Relaxed structures from a DFT study of C at the Σ5 (210)[001] symmetric tilt grain boundary in bcc Mo

They can include metastable forms and reference structures, such as a clean host or a free molecule. Learned potentials proposed many of the starting structures, and made any amorphous part.

A slab (1 C and 146 Mo atoms), relaxed in r2SCAN with the first 21 atoms held:
147
Lattice="12.6031 0 0 0 7.0453 0 0 0 38.36" pbc="T T F"
Mo 2.376 6.385 17.696
Mo 5.518 6.445 17.735
Mo 8.611 6.407 17.716
Mo 11.773 6.369 17.674
Mo 0.765 4.234 18.107
Mo 3.894 4.19 18.112
Mo 7.087 4.167 18.13
Mo 10.257 4.192 18.113
Mo 11.947 1.785 18.876
Mo 1.913 1.766 19.008
Mo 9.458 1.677 19.153
Mo 4.397 1.759 19.28
Mo 6.964 1.787 19.431
Mo 2.398 4.194 20.187
Mo 5.528 4.236 20.19
Mo 8.638 4.195 20.188
Mo 11.805 4.174 20.171
Mo 0.776 6.447 20.563
Mo 3.915 6.391 20.597
Mo 7.118 6.372 20.633
Mo 10.282 6.41 20.575
Mo 5.481 4.863 6.501
Mo 8.65 4.861 6.497
Mo 0.768 2.693 7.139
Mo 3.972 2.865 7.113
Mo 7.067 2.87 7.061
Mo 10.162 2.868 7.109
Mo 2.328 0.792 7.703
Mo 5.486 0.787 7.721
Mo 8.65 0.786 7.717
Mo 11.809 0.794 7.7
Mo 7.067 5.639 8.32
Mo 3.933 5.657 8.335
Mo 10.203 5.659 8.33
Mo 0.767 5.75 8.42
Mo 2.341 3.553 9.048
Mo 11.796 3.554 9.044
Mo 5.493 3.531 9.12
Mo 8.642 3.53 9.116
Mo 0.767 1.428 9.794
Mo 3.904 1.416 9.778
Mo 7.067 1.398 9.782
Mo 10.232 1.417 9.771
Mo 2.331 6.349 10.46
Mo 5.479 6.35 10.503
Mo 8.656 6.35 10.498
Mo 11.806 6.35 10.455
Mo 0.767 4.24 11.177
Mo 3.912 4.248 11.189
Mo 10.224 4.249 11.18
Mo 7.067 4.25 11.216
Mo 2.346 2.128 11.891
Mo 5.497 2.128 11.915
Mo 8.637 2.128 11.91
Mo 11.792 2.128 11.886
Mo 0.77 0.018 12.575
Mo 3.926 0.021 12.604
Mo 7.065 0.027 12.629
Mo 10.208 0.02 12.59
Mo 2.346 4.964 13.306
Mo 5.496 4.954 13.329
Mo 8.637 4.955 13.322
Mo 11.792 4.964 13.296
Mo 0.768 2.857 13.96
Mo 3.921 2.855 13.999
Mo 7.066 2.85 14.027
Mo 10.214 2.857 13.978
Mo 2.351 0.713 14.714
Mo 5.496 0.711 14.736
Mo 8.633 0.708 14.725
Mo 11.792 0.712 14.699
Mo 0.769 5.675 15.411
Mo 3.923 5.681 15.441
Mo 10.214 5.675 15.427
Mo 7.065 5.685 15.47
Mo 5.486 3.544 16.111
Mo 8.659 3.546 16.103
Mo 2.324 3.555 16.085
Mo 11.807 3.55 16.071
Mo 0.764 1.406 16.666
Mo 10.239 1.411 16.7
Mo 3.874 1.421 16.77
Mo 7.082 1.432 16.865
Mo 11.807 1.437 21.443
Mo 2.418 1.422 21.522
Mo 5.53 1.411 21.634
Mo 8.658 1.414 21.602
Mo 0.803 3.544 22.181
Mo 3.969 3.557 22.212
Mo 7.09 3.551 22.229
Mo 10.234 3.555 22.2
Mo 11.829 5.688 22.83
Mo 2.368 5.683 22.86
Mo 5.524 5.676 22.884
Mo 8.68 5.682 22.876
Mo 0.795 0.713 23.563
Mo 3.941 0.713 23.58
Mo 7.103 0.717 23.608
Mo 10.262 0.713 23.573
Mo 2.372 2.852 24.293
Mo 5.524 2.864 24.344
Mo 8.68 2.859 24.322
Mo 11.83 2.856 24.279
Mo 0.796 4.951 24.957
Mo 3.944 4.964 24.988
Mo 7.101 4.963 24.998
Mo 10.257 4.961 24.987
Mo 2.366 0.034 25.692
Mo 5.526 0.022 25.717
Mo 8.683 0.026 25.719
Mo 11.83 0.028 25.672
Mo 0.794 2.144 26.386
Mo 3.946 2.132 26.401
Mo 7.105 2.137 26.426
Mo 10.255 2.126 26.398
Mo 2.377 4.24 27.081
Mo 5.532 4.254 27.132
Mo 8.674 4.252 27.125
Mo 11.826 4.256 27.092
Mo 7.11 6.346 27.832
Mo 0.778 6.368 27.758
Mo 3.979 6.368 27.807
Mo 10.237 6.355 27.83
Mo 5.542 1.425 28.53
Mo 8.667 1.429 28.544
Mo 11.815 1.415 28.516
Mo 2.377 1.412 28.551
Mo 0.775 3.52 29.201
Mo 3.983 3.503 29.226
Mo 10.245 3.526 29.193
Mo 7.107 3.571 29.275
Mo 2.38 5.614 29.795
Mo 5.52 5.708 29.955
Mo 8.67 5.691 29.964
Mo 11.823 5.67 29.962
Mo 7.079 0.779 30.569
Mo 10.26 0.828 30.605
Mo 0.86 0.711 30.676
Mo 3.891 0.757 30.709
Mo 5.487 2.847 31.209
Mo 8.743 2.875 31.213
Mo 11.854 2.884 31.252
Mo 2.346 2.994 31.271
Mo 10.334 4.867 31.808
Mo 0.892 5.06 31.835
Mo 3.805 5.057 31.811
C 2.362 6.653 31.756

A slab (1 C and 145 Mo atoms), relaxed in r2SCAN with the first 21 atoms held:
146
Lattice="12.6031 0 0 0 7.0453 0 0 0 38.36" pbc="T T F"
Mo 2.376 6.385 17.696
Mo 5.518 6.445 17.735
Mo 8.611 6.407 17.716
Mo 11.773 6.369 17.674
Mo 0.765 4.234 18.107
Mo 3.894 4.19 18.112
Mo 7.087 4.167 18.13
Mo 10.257 4.192 18.113
Mo 11.947 1.785 18.876
Mo 1.913 1.766 19.008
Mo 9.458 1.677 19.153
Mo 4.397 1.759 19.28
Mo 6.964 1.787 19.431
Mo 2.398 4.194 20.187
Mo 5.528 4.236 20.19
Mo 8.638 4.195 20.188
Mo 11.805 4.174 20.171
Mo 0.776 6.447 20.563
Mo 3.915 6.391 20.597
Mo 7.118 6.372 20.633
Mo 10.282 6.41 20.575
Mo 5.404 4.896 6.491
Mo 0.751 2.71 7.147
Mo 3.976 2.868 7.108
Mo 7.094 2.987 7.07
Mo 10.096 2.928 7.152
C 8.677 4.475 7.249
Mo 2.328 0.781 7.705
Mo 5.505 0.811 7.715
Mo 11.805 0.782 7.727
Mo 8.649 0.849 7.761
Mo 7.109 5.636 8.241
Mo 10.136 5.648 8.297
Mo 3.932 5.655 8.321
Mo 0.758 5.745 8.407
Mo 2.336 3.551 9.042
Mo 11.785 3.558 9.031
Mo 5.51 3.549 9.096
Mo 8.643 3.493 9.223
Mo 0.763 1.418 9.793
Mo 3.907 1.414 9.766
Mo 7.059 1.393 9.771
Mo 10.242 1.4 9.782
Mo 5.484 6.349 10.486
Mo 8.656 6.343 10.488
Mo 11.804 6.345 10.456
Mo 2.328 6.352 10.463
Mo 0.766 4.239 11.168
Mo 3.91 4.251 11.183
Mo 7.057 4.263 11.221
Mo 10.235 4.254 11.191
Mo 2.348 2.131 11.886
Mo 5.493 2.128 11.907
Mo 8.636 2.118 11.923
Mo 11.793 2.123 11.89
Mo 0.774 0.015 12.577
Mo 3.924 0.023 12.6
Mo 7.064 0.031 12.625
Mo 10.21 0.018 12.594
Mo 2.349 4.962 13.302
Mo 5.492 4.956 13.324
Mo 8.636 4.956 13.326
Mo 11.797 4.963 13.298
Mo 0.769 2.857 13.958
Mo 3.92 2.855 13.995
Mo 7.064 2.851 14.027
Mo 10.213 2.855 13.983
Mo 2.352 0.711 14.711
Mo 5.496 0.711 14.731
Mo 8.632 0.706 14.728
Mo 11.793 0.711 14.701
Mo 0.768 5.675 15.411
Mo 3.923 5.681 15.438
Mo 10.215 5.675 15.429
Mo 7.063 5.687 15.47
Mo 5.485 3.545 16.108
Mo 8.659 3.546 16.102
Mo 11.808 3.549 16.072
Mo 2.324 3.555 16.083
Mo 0.764 1.407 16.666
Mo 10.239 1.412 16.701
Mo 3.875 1.421 16.768
Mo 7.081 1.434 16.866
Mo 11.807 1.435 21.444
Mo 2.417 1.422 21.523
Mo 5.528 1.409 21.633
Mo 8.655 1.415 21.605
Mo 0.802 3.543 22.18
Mo 7.088 3.55 22.226
Mo 3.967 3.557 22.212
Mo 10.234 3.552 22.195
Mo 11.829 5.687 22.836
Mo 2.368 5.682 22.859
Mo 5.521 5.677 22.888
Mo 8.68 5.678 22.877
Mo 0.795 0.711 23.564
Mo 3.939 0.712 23.582
Mo 7.102 0.715 23.604
Mo 10.263 0.71 23.569
Mo 2.369 2.856 24.297
Mo 5.522 2.864 24.341
Mo 8.68 2.859 24.326
Mo 11.828 2.855 24.279
Mo 0.795 4.948 24.959
Mo 3.942 4.964 24.992
Mo 7.101 4.962 24.993
Mo 10.257 4.959 24.981
Mo 2.364 0.029 25.695
Mo 5.521 0.026 25.722
Mo 8.682 0.025 25.714
Mo 11.832 0.029 25.681
Mo 0.796 2.135 26.387
Mo 3.942 2.124 26.401
Mo 7.101 2.132 26.417
Mo 10.257 2.123 26.395
Mo 2.371 4.255 27.1
Mo 5.529 4.255 27.125
Mo 8.672 4.254 27.118
Mo 11.826 4.253 27.092
Mo 0.796 6.348 27.771
Mo 7.1 6.346 27.824
Mo 3.958 6.352 27.829
Mo 10.241 6.351 27.822
Mo 2.376 1.409 28.537
Mo 5.535 1.426 28.535
Mo 8.666 1.425 28.53
Mo 11.822 1.408 28.531
Mo 0.798 3.533 29.183
Mo 3.951 3.527 29.197
Mo 10.248 3.527 29.192
Mo 7.1 3.57 29.246
Mo 2.378 5.657 29.972
Mo 5.527 5.7 29.957
Mo 8.673 5.699 29.953
Mo 11.82 5.655 29.968
Mo 0.797 0.771 30.572
Mo 3.967 0.805 30.61
Mo 7.1 0.768 30.575
Mo 10.231 0.804 30.605
Mo 5.474 2.874 31.192
Mo 8.726 2.873 31.19
Mo 2.351 2.885 31.272
Mo 11.846 2.882 31.269
Mo 3.909 4.893 31.801
Mo 10.29 4.894 31.797
Mo 0.795 4.777 31.854

A slab (1 C and 146 Mo atoms), relaxed in r2SCAN with the first 21 atoms held:
147
Lattice="12.6031 0 0 0 7.0453 0 0 0 38.36" pbc="T T F"
Mo 2.376 6.385 17.696
Mo 5.518 6.445 17.735
Mo 8.611 6.407 17.716
Mo 11.773 6.369 17.674
Mo 0.765 4.234 18.107
Mo 3.894 4.19 18.112
Mo 7.087 4.167 18.13
Mo 10.257 4.192 18.113
Mo 11.947 1.785 18.876
Mo 1.913 1.766 19.008
Mo 9.458 1.677 19.153
Mo 4.397 1.759 19.28
Mo 6.964 1.787 19.431
Mo 2.398 4.194 20.187
Mo 5.528 4.236 20.19
Mo 8.638 4.195 20.188
Mo 11.805 4.174 20.171
Mo 0.776 6.447 20.563
Mo 3.915 6.391 20.597
Mo 7.118 6.372 20.633
Mo 10.282 6.41 20.575
Mo 5.508 4.875 6.504
Mo 8.528 4.865 6.453
Mo 7.085 2.856 7.044
Mo 10.23 3.027 7.037
Mo 0.649 2.946 7.147
Mo 3.963 2.866 7.107
C 11.826 4.492 7.247
Mo 2.346 0.753 7.741
Mo 5.485 0.793 7.688
Mo 8.673 0.776 7.708
Mo 11.812 0.875 7.737
Mo 10.277 5.664 8.249
Mo 0.705 5.676 8.296
Mo 3.901 5.685 8.348
Mo 7.059 5.652 8.336
Mo 2.336 3.566 9.047
Mo 5.493 3.518 9.107
Mo 8.662 3.547 9.084
Mo 11.796 3.492 9.21
Mo 10.211 1.404 9.746
Mo 0.79 1.399 9.77
Mo 3.904 1.41 9.769
Mo 7.069 1.403 9.764
Mo 2.344 6.34 10.481
Mo 5.482 6.347 10.487
Mo 8.649 6.349 10.502
Mo 11.807 6.343 10.454
Mo 3.914 4.246 11.185
Mo 0.783 4.257 11.184
Mo 7.066 4.251 11.205
Mo 10.206 4.265 11.196
Mo 2.35 2.126 11.892
Mo 5.5 2.124 11.904
Mo 8.637 2.13 11.899
Mo 11.793 2.109 11.906
Mo 0.774 0.02 12.582
Mo 3.928 0.019 12.597
Mo 7.067 0.027 12.619
Mo 10.207 0.029 12.586
Mo 2.354 4.958 13.318
Mo 5.499 4.952 13.323
Mo 8.635 4.95 13.327
Mo 11.792 4.963 13.301
Mo 0.768 2.859 13.962
Mo 3.922 2.852 13.994
Mo 7.068 2.85 14.019
Mo 10.213 2.855 13.979
Mo 2.353 0.71 14.713
Mo 5.499 0.708 14.738
Mo 8.633 0.708 14.719
Mo 11.792 0.706 14.704
Mo 0.771 5.674 15.414
Mo 3.924 5.679 15.436
Mo 10.214 5.675 15.425
Mo 7.067 5.683 15.462
Mo 5.487 3.545 16.113
Mo 8.657 3.544 16.106
Mo 11.809 3.548 16.071
Mo 2.326 3.55 16.089
Mo 0.765 1.406 16.667
Mo 10.239 1.411 16.7
Mo 3.876 1.419 16.767
Mo 7.082 1.432 16.858
Mo 11.807 1.436 21.443
Mo 2.418 1.423 21.523
Mo 5.529 1.41 21.632
Mo 8.655 1.415 21.605
Mo 0.802 3.543 22.18
Mo 3.967 3.557 22.212
Mo 7.088 3.55 22.226
Mo 10.234 3.552 22.195
Mo 11.829 5.687 22.835
Mo 2.368 5.683 22.859
Mo 5.521 5.678 22.887
Mo 8.68 5.679 22.877
Mo 0.795 0.712 23.563
Mo 3.939 0.713 23.581
Mo 7.102 0.715 23.603
Mo 10.263 0.71 23.568
Mo 2.37 2.856 24.296
Mo 5.522 2.864 24.34
Mo 8.679 2.86 24.326
Mo 11.828 2.855 24.279
Mo 0.795 4.948 24.959
Mo 3.942 4.964 24.992
Mo 7.101 4.963 24.992
Mo 10.257 4.959 24.981
Mo 2.364 0.03 25.695
Mo 5.521 0.027 25.721
Mo 8.682 0.025 25.714
Mo 11.832 0.03 25.68
Mo 0.796 2.135 26.387
Mo 3.942 2.124 26.4
Mo 7.101 2.133 26.416
Mo 10.257 2.124 26.394
Mo 2.371 4.255 27.099
Mo 5.529 4.255 27.124
Mo 8.672 4.254 27.118
Mo 11.826 4.254 27.092
Mo 0.796 6.348 27.771
Mo 7.101 6.347 27.823
Mo 3.958 6.353 27.828
Mo 10.241 6.351 27.821
Mo 2.376 1.409 28.536
Mo 5.535 1.426 28.535
Mo 8.666 1.425 28.529
Mo 11.822 1.408 28.531
Mo 0.798 3.533 29.182
Mo 3.951 3.528 29.196
Mo 10.248 3.527 29.191
Mo 7.1 3.57 29.245
Mo 2.378 5.657 29.971
Mo 5.527 5.7 29.957
Mo 8.673 5.699 29.952
Mo 11.82 5.655 29.967
Mo 0.797 0.771 30.571
Mo 3.967 0.805 30.609
Mo 7.1 0.768 30.574
Mo 10.231 0.805 30.604
Mo 5.474 2.875 31.192
Mo 8.726 2.873 31.189
Mo 2.351 2.885 31.271
Mo 11.846 2.883 31.268
Mo 3.909 4.893 31.8
Mo 10.29 4.894 31.796
Mo 0.795 4.778 31.853

A slab (1 C and 146 Mo atoms), relaxed in r2SCAN with the first 21 atoms held:
147
Lattice="12.6031 0 0 0 7.0453 0 0 0 38.36" pbc="T T F"
Mo 2.376 6.385 17.696
Mo 5.518 6.445 17.735
Mo 8.611 6.407 17.716
Mo 11.773 6.369 17.674
Mo 0.765 4.234 18.107
Mo 3.894 4.19 18.112
Mo 7.087 4.167 18.13
Mo 10.257 4.192 18.113
Mo 11.947 1.785 18.876
Mo 1.913 1.766 19.008
Mo 9.458 1.677 19.153
Mo 4.397 1.759 19.28
Mo 6.964 1.787 19.431
Mo 2.398 4.194 20.187
Mo 5.528 4.236 20.19
Mo 8.638 4.195 20.188
Mo 11.805 4.174 20.171
Mo 0.776 6.447 20.563
Mo 3.915 6.391 20.597
Mo 7.118 6.372 20.633
Mo 10.282 6.41 20.575
Mo 5.481 4.863 6.501
Mo 8.65 4.861 6.498
Mo 0.768 2.692 7.14
Mo 3.972 2.865 7.114
Mo 7.067 2.87 7.061
Mo 10.162 2.868 7.11
Mo 2.329 0.792 7.703
Mo 5.486 0.786 7.722
Mo 8.65 0.785 7.717
Mo 11.809 0.793 7.7
Mo 7.067 5.638 8.321
Mo 3.933 5.657 8.336
Mo 10.203 5.659 8.331
Mo 0.767 5.749 8.421
Mo 2.341 3.553 9.049
Mo 11.796 3.554 9.045
Mo 5.494 3.53 9.121
Mo 8.642 3.53 9.117
Mo 0.767 1.428 9.795
Mo 3.904 1.416 9.778
Mo 7.067 1.398 9.782
Mo 10.232 1.417 9.772
Mo 2.331 6.349 10.46
Mo 5.479 6.35 10.504
Mo 8.656 6.349 10.498
Mo 11.806 6.35 10.456
Mo 0.767 4.24 11.177
Mo 3.912 4.248 11.19
Mo 10.224 4.249 11.18
Mo 7.067 4.25 11.216
Mo 2.347 2.128 11.892
Mo 5.497 2.128 11.915
Mo 8.637 2.127 11.91
Mo 11.792 2.127 11.886
Mo 0.77 0.017 12.575
Mo 3.926 0.021 12.604
Mo 7.065 0.026 12.629
Mo 10.208 0.02 12.591
Mo 2.347 4.963 13.306
Mo 5.496 4.954 13.329
Mo 8.637 4.955 13.323
Mo 11.792 4.964 13.296
Mo 7.067 2.85 14.027
Mo 0.768 2.857 13.96
Mo 3.921 2.855 13.999
Mo 10.214 2.856 13.979
Mo 2.351 0.713 14.714
Mo 5.496 0.71 14.737
Mo 8.633 0.708 14.725
Mo 11.792 0.712 14.699
Mo 0.769 5.675 15.411
Mo 3.923 5.681 15.441
Mo 10.214 5.675 15.428
Mo 7.065 5.685 15.47
Mo 5.486 3.545 16.111
Mo 8.66 3.546 16.103
Mo 2.324 3.555 16.086
Mo 11.808 3.55 16.071
Mo 0.764 1.405 16.666
Mo 10.239 1.411 16.7
Mo 3.874 1.421 16.77
Mo 7.082 1.432 16.865
Mo 11.808 1.435 21.437
Mo 2.417 1.424 21.523
Mo 5.528 1.409 21.632
Mo 8.658 1.414 21.606
Mo 0.801 3.545 22.184
Mo 7.088 3.55 22.227
Mo 3.967 3.558 22.212
Mo 10.235 3.552 22.197
Mo 11.827 5.69 22.833
Mo 2.367 5.684 22.857
Mo 5.521 5.676 22.889
Mo 8.68 5.676 22.876
Mo 0.795 0.714 23.566
Mo 3.94 0.715 23.583
Mo 7.101 0.713 23.603
Mo 10.261 0.711 23.574
Mo 2.372 2.858 24.297
Mo 5.523 2.86 24.34
Mo 8.678 2.857 24.329
Mo 11.829 2.855 24.271
Mo 0.796 4.952 24.962
Mo 3.941 4.967 24.99
Mo 7.102 4.96 24.995
Mo 10.257 4.957 24.983
Mo 2.36 0.032 25.686
Mo 5.52 0.028 25.723
Mo 8.68 0.022 25.712
Mo 11.829 0.032 25.679
Mo 0.794 2.142 26.389
Mo 3.938 2.135 26.404
Mo 7.102 2.131 26.417
Mo 10.251 2.123 26.403
Mo 5.527 4.247 27.115
Mo 8.673 4.248 27.12
Mo 2.37 4.267 27.099
Mo 11.824 4.254 27.094
Mo 10.244 6.346 27.825
Mo 0.795 6.359 27.775
Mo 3.945 6.367 27.821
Mo 7.123 6.356 27.824
Mo 2.354 1.429 28.515
Mo 5.531 1.415 28.544
Mo 8.682 1.417 28.525
Mo 11.822 1.415 28.536
Mo 0.79 3.547 29.186
Mo 3.929 3.534 29.216
Mo 10.251 3.524 29.202
Mo 7.122 3.515 29.252
Mo 5.559 5.615 29.865
Mo 2.386 5.687 29.977
Mo 8.674 5.689 29.952
Mo 11.817 5.658 29.98
Mo 0.801 0.808 30.564
Mo 3.961 0.804 30.639
Mo 10.205 0.809 30.597
Mo 7.016 0.655 30.72
Mo 8.73 2.86 31.203
Mo 5.431 2.965 31.191
Mo 2.322 2.907 31.261
Mo 11.842 2.902 31.278
C 5.39 6.795 31.688
Mo 10.278 4.907 31.796
Mo 4.086 5.125 31.825
Mo 0.828 4.807 31.854

A slab (1 C and 145 Mo atoms), relaxed in r2SCAN with the first 21 atoms held:
146
Lattice="12.6031 0 0 0 7.0453 0 0 0 38.36" pbc="T T F"
Mo 2.376 6.385 17.696
Mo 5.518 6.445 17.735
Mo 8.611 6.407 17.716
Mo 11.773 6.369 17.674
Mo 0.765 4.234 18.107
Mo 3.894 4.19 18.112
Mo 7.087 4.167 18.13
Mo 10.257 4.192 18.113
Mo 11.947 1.785 18.876
Mo 1.913 1.766 19.008
Mo 9.458 1.677 19.153
Mo 4.397 1.759 19.28
Mo 6.964 1.787 19.431
Mo 2.398 4.194 20.187
Mo 5.528 4.236 20.19
Mo 8.638 4.195 20.188
Mo 11.805 4.174 20.171
Mo 0.776 6.447 20.563
Mo 3.915 6.391 20.597
Mo 7.118 6.372 20.633
Mo 10.282 6.41 20.575
Mo 5.481 4.863 6.501
Mo 8.65 4.861 6.497
Mo 0.768 2.693 7.139
Mo 3.972 2.865 7.113
Mo 7.067 2.87 7.06
Mo 10.162 2.868 7.11
Mo 2.328 0.792 7.703
Mo 5.486 0.786 7.721
Mo 8.65 0.786 7.717
Mo 11.809 0.793 7.7
Mo 7.067 5.638 8.32
Mo 3.933 5.657 8.335
Mo 10.203 5.659 8.33
Mo 0.767 5.75 8.42
Mo 2.341 3.553 9.049
Mo 11.796 3.554 9.044
Mo 5.494 3.53 9.12
Mo 8.642 3.53 9.116
Mo 0.767 1.428 9.795
Mo 3.904 1.416 9.778
Mo 7.067 1.398 9.782
Mo 10.232 1.417 9.771
Mo 2.331 6.349 10.46
Mo 5.479 6.35 10.503
Mo 8.656 6.349 10.497
Mo 11.806 6.35 10.455
Mo 0.767 4.24 11.177
Mo 3.912 4.248 11.189
Mo 10.224 4.249 11.18
Mo 7.067 4.25 11.216
Mo 2.347 2.128 11.891
Mo 5.497 2.128 11.915
Mo 8.637 2.127 11.91
Mo 11.792 2.127 11.886
Mo 0.77 0.017 12.575
Mo 3.926 0.021 12.604
Mo 7.065 0.026 12.629
Mo 10.208 0.02 12.59
Mo 2.347 4.963 13.306
Mo 5.496 4.954 13.329
Mo 8.637 4.955 13.322
Mo 11.793 4.964 13.295
Mo 7.067 2.85 14.027
Mo 0.768 2.857 13.96
Mo 3.921 2.855 13.999
Mo 10.214 2.856 13.978
Mo 2.351 0.712 14.714
Mo 5.496 0.71 14.736
Mo 8.633 0.707 14.724
Mo 11.792 0.712 14.699
Mo 0.769 5.675 15.411
Mo 3.923 5.68 15.442
Mo 10.214 5.675 15.427
Mo 7.065 5.685 15.47
Mo 5.486 3.544 16.111
Mo 8.659 3.546 16.102
Mo 2.324 3.554 16.085
Mo 11.808 3.551 16.071
Mo 0.764 1.406 16.666
Mo 10.239 1.411 16.701
Mo 3.874 1.42 16.77
Mo 7.083 1.432 16.865
Mo 11.809 1.438 21.439
Mo 2.416 1.423 21.519
Mo 5.527 1.407 21.627
Mo 8.657 1.413 21.605
Mo 0.802 3.547 22.188
Mo 3.968 3.555 22.217
Mo 7.088 3.55 22.229
Mo 10.235 3.551 22.197
Mo 11.83 5.687 22.834
Mo 2.368 5.683 22.851
Mo 5.522 5.676 22.881
Mo 8.678 5.675 22.875
Mo 0.795 0.714 23.564
Mo 3.941 0.713 23.59
Mo 7.101 0.715 23.605
Mo 10.264 0.709 23.569
Mo 2.368 2.856 24.292
Mo 5.519 2.862 24.332
Mo 8.678 2.851 24.326
Mo 11.826 2.851 24.278
Mo 0.796 4.959 24.97
Mo 3.941 4.964 24.991
Mo 7.099 4.96 25.004
Mo 10.255 4.955 24.981
Mo 2.367 0.03 25.678
Mo 5.517 0.023 25.717
Mo 8.684 0.009 25.708
Mo 11.829 0.023 25.68
Mo 0.803 2.141 26.387
Mo 3.944 2.134 26.398
Mo 7.104 2.126 26.422
Mo 10.253 2.126 26.4
Mo 5.533 4.248 27.126
Mo 8.676 4.233 27.114
Mo 11.818 4.238 27.095
Mo 2.371 4.264 27.091
Mo 7.109 6.34 27.846
Mo 0.794 6.365 27.795
Mo 3.962 6.358 27.818
Mo 10.219 6.352 27.822
Mo 2.386 1.42 28.507
Mo 5.539 1.426 28.542
Mo 8.662 1.417 28.49
Mo 11.813 1.413 28.52
Mo 0.816 3.538 29.204
Mo 3.953 3.543 29.191
Mo 7.098 3.55 29.279
Mo 10.217 3.494 29.251
Mo 11.787 5.593 29.867
Mo 8.669 5.734 29.868
Mo 2.358 5.668 29.983
Mo 5.503 5.656 29.974
Mo 0.792 0.793 30.605
Mo 3.951 0.833 30.589
Mo 7.145 0.786 30.583
Mo 10.319 0.688 30.682
Mo 8.672 2.685 31.174
Mo 2.399 2.896 31.242
Mo 5.471 2.883 31.217
Mo 11.931 2.953 31.19
C 11.946 6.798 31.666
Mo 3.916 4.858 31.813
Mo 0.628 5.132 31.823

A slab (1 C and 146 Mo atoms), relaxed in r2SCAN with the first 21 atoms held:
147
Lattice="12.6031 0 0 0 7.0453 0 0 0 38.36" pbc="T T F"
Mo 2.376 6.385 17.696
Mo 5.518 6.445 17.735
Mo 8.611 6.407 17.716
Mo 11.773 6.369 17.674
Mo 0.765 4.234 18.107
Mo 3.894 4.19 18.112
Mo 7.087 4.167 18.13
Mo 10.257 4.192 18.113
Mo 11.947 1.785 18.876
Mo 1.913 1.766 19.008
Mo 9.458 1.677 19.153
Mo 4.397 1.759 19.28
Mo 6.964 1.787 19.431
Mo 2.398 4.194 20.187
Mo 5.528 4.236 20.19
Mo 8.638 4.195 20.188
Mo 11.805 4.174 20.171
Mo 0.776 6.447 20.563
Mo 3.915 6.391 20.597
Mo 7.118 6.372 20.633
Mo 10.282 6.41 20.575
Mo 5.491 4.911 6.518
Mo 8.636 4.908 6.514
Mo 4.036 2.917 7.065
Mo 7.065 2.891 7.053
Mo 10.092 2.921 7.06
Mo 0.765 2.631 7.156
C 0.764 0.542 7.29
Mo 11.407 0.748 7.645
Mo 2.724 0.746 7.651
Mo 5.584 0.788 7.704
Mo 8.547 0.786 7.699
Mo 3.967 5.63 8.38
Mo 7.065 5.646 8.363
Mo 10.165 5.631 8.374
Mo 0.765 5.759 8.362
Mo 2.34 3.53 9.004
Mo 11.792 3.531 8.999
Mo 5.497 3.521 9.131
Mo 8.633 3.52 9.127
Mo 0.766 1.403 9.729
Mo 3.933 1.423 9.81
Mo 7.065 1.415 9.817
Mo 10.199 1.423 9.803
Mo 2.332 6.339 10.431
Mo 11.802 6.339 10.425
Mo 5.486 6.354 10.529
Mo 8.645 6.354 10.523
Mo 0.765 4.227 11.133
Mo 3.899 4.245 11.198
Mo 10.232 4.246 11.188
Mo 7.065 4.253 11.246
Mo 2.338 2.122 11.867
Mo 5.496 2.135 11.943
Mo 8.635 2.134 11.938
Mo 11.797 2.121 11.861
Mo 0.768 0.007 12.542
Mo 3.919 0.021 12.611
Mo 10.212 0.02 12.597
Mo 7.064 0.028 12.652
Mo 2.341 4.961 13.291
Mo 5.49 4.956 13.342
Mo 8.64 4.957 13.335
Mo 11.795 4.961 13.281
Mo 0.767 2.853 13.942
Mo 7.065 2.848 14.035
Mo 3.917 2.853 14.004
Mo 10.215 2.855 13.983
Mo 2.344 0.712 14.704
Mo 5.491 0.709 14.746
Mo 8.636 0.706 14.734
Mo 11.796 0.712 14.689
Mo 0.768 5.674 15.402
Mo 3.916 5.68 15.444
Mo 10.219 5.674 15.43
Mo 7.064 5.684 15.481
Mo 5.481 3.544 16.116
Mo 8.663 3.546 16.108
Mo 2.32 3.556 16.081
Mo 11.81 3.551 16.067
Mo 0.764 1.406 16.662
Mo 10.242 1.41 16.703
Mo 3.87 1.42 16.773
Mo 7.081 1.434 16.868
Mo 11.807 1.435 21.444
Mo 2.418 1.422 21.524
Mo 5.528 1.41 21.633
Mo 8.655 1.415 21.605
Mo 0.802 3.542 22.18
Mo 7.088 3.55 22.226
Mo 3.967 3.556 22.212
Mo 10.234 3.551 22.195
Mo 11.829 5.686 22.835
Mo 2.368 5.682 22.859
Mo 5.521 5.677 22.887
Mo 8.68 5.678 22.876
Mo 0.795 0.711 23.563
Mo 3.939 0.712 23.581
Mo 7.102 0.714 23.603
Mo 10.263 0.709 23.568
Mo 2.369 2.855 24.297
Mo 5.522 2.863 24.341
Mo 8.679 2.859 24.327
Mo 11.828 2.854 24.279
Mo 0.795 4.947 24.959
Mo 3.942 4.963 24.992
Mo 7.101 4.962 24.992
Mo 10.257 4.958 24.981
Mo 2.364 0.028 25.695
Mo 5.521 0.026 25.721
Mo 8.682 0.024 25.714
Mo 11.832 0.028 25.68
Mo 0.796 2.134 26.387
Mo 3.942 2.123 26.401
Mo 7.101 2.131 26.416
Mo 10.257 2.122 26.394
Mo 2.371 4.254 27.099
Mo 5.529 4.254 27.124
Mo 8.672 4.253 27.118
Mo 11.826 4.252 27.092
Mo 0.796 6.347 27.771
Mo 7.1 6.345 27.823
Mo 10.241 6.349 27.821
Mo 3.957 6.351 27.828
Mo 2.376 1.407 28.536
Mo 5.535 1.425 28.535
Mo 8.666 1.424 28.529
Mo 11.822 1.406 28.531
Mo 0.798 3.532 29.182
Mo 3.95 3.526 29.197
Mo 10.248 3.526 29.191
Mo 7.1 3.568 29.245
Mo 2.378 5.655 29.971
Mo 5.527 5.698 29.957
Mo 8.673 5.697 29.953
Mo 11.82 5.653 29.967
Mo 0.797 0.77 30.571
Mo 3.967 0.804 30.609
Mo 7.099 0.766 30.574
Mo 10.231 0.803 30.604
Mo 5.474 2.873 31.192
Mo 8.726 2.872 31.189
Mo 2.351 2.883 31.271
Mo 11.846 2.881 31.268
Mo 3.909 4.891 31.8
Mo 10.29 4.892 31.796
Mo 0.795 4.776 31.853
